Relaxed crystal structures

CsSmCdTe3 (Cmcm), relaxed in r2SCAN:
{"group": "Cmcm", "cell": {"a": 4.585, "b": 17.106, "c": 12.012}, "sites": [["Cs", "4c", 0, 0.2518, 0.25], ["Sm", "4a", 0, 0, 0], ["Cd", "4c", 0, 0.5383, 0.25], ["Te", "4c", 0, 0.9359, 0.25], ["Te", "8f", 0, 0.3767, 0.5506]]}

CsYCdSe3 (R3m), relaxed in r2SCAN:
{"group": "R3m", "cell": {"a": 4.271, "c": 35.819}, "sites": [["Cs", "3a", 0, 0, 0.5929], ["Y", "3a", 0, 0, 0.376], ["Cd", "3a", 0, 0, 0.8243], ["Se", "3a", 0, 0, -0.0006], ["Se", "3a", 0, 0, 0.7506], ["Se", "3a", 0, 0, 0.1863]]}

CsYCdS3 (R3m), relaxed in r2SCAN:
{"group": "R3m", "cell": {"a": 4.106, "c": 34.433}, "sites": [["Cs", "3a", 0, 0, 0.592], ["Y", "3a", 0, 0, 0.3756], ["Cd", "3a", 0, 0, 0.823], ["S", "3a", 0, 0, -0.0002], ["S", "3a", 0, 0, 0.7496], ["S", "3a", 0, 0, 0.1847]]}

CsLuCdS3 (R3m), relaxed in r2SCAN:
{"group": "R3m", "cell": {"a": 4.049, "c": 34.426}, "sites": [["Cs", "3a", 0, 0, 0.5918], ["Lu", "3a", 0, 0, 0.3749], ["Cd", "3a", 0, 0, 0.8214], ["S", "3a", 0, 0, 0.0002], ["S", "3a", 0, 0, 0.7481], ["S", "3a", 0, 0, 0.1843]]}

CsCdScS3 (R3m), relaxed in r2SCAN:
{"group": "R3m", "cell": {"a": 3.959, "c": 34.27}, "sites": [["Cs", "3a", 0, 0, 0.5911], ["Sc", "3a", 0, 0, 0.3733], ["Cd", "3a", 0, 0, 0.8181], ["S", "3a", 0, 0, 0.0004], ["S", "3a", 0, 0, 0.7447], ["S", "3a", 0, 0, 0.183]]}

CsCdGaS3 (P2221), relaxed in r2SCAN:
{"group": "P222_1", "cell": {"a": 6.586, "b": 8.842, "c": 6.146}, "sites": [["Cs", "2b", 0.261, 0.5, 0], ["Cd", "2c", 0, 0.1279, 0.25], ["Ga", "2d", 0.5, 0.129, 0.25], ["S", "2a", 0.2961, 0, 0], ["S", "4e", 0.2717, 0.2571, 0.4535]]}

KCdGaS3 (P2221), relaxed in r2SCAN:
{"group": "P222_1", "cell": {"a": 6.517, "b": 9.246, "c": 5.256}, "sites": [["K", "2b", 0.2824, 0.5, 0], ["Cd", "2c", 0, 0.1524, 0.25], ["Ga", "2d", 0.5, 0.1488, 0.25], ["S", "2a", 0.2921, 0, 0], ["S", "4e", 0.2756, 0.2846, 0.4715]]}

CsLuCdS3 (Cmcm), relaxed in r2SCAN:
{"group": "Cmcm", "cell": {"a": 4.073, "b": 15.622, "c": 10.653}, "sites": [["Cs", "4c", 0, 0.2629, 0.25], ["Lu", "4a", 0, 0, 0], ["Cd", "4c", 0, 0.5462, 0.25], ["S", "4c", 0, 0.9477, 0.25], ["S", "8f", 0, 0.3861, 0.5407]]}
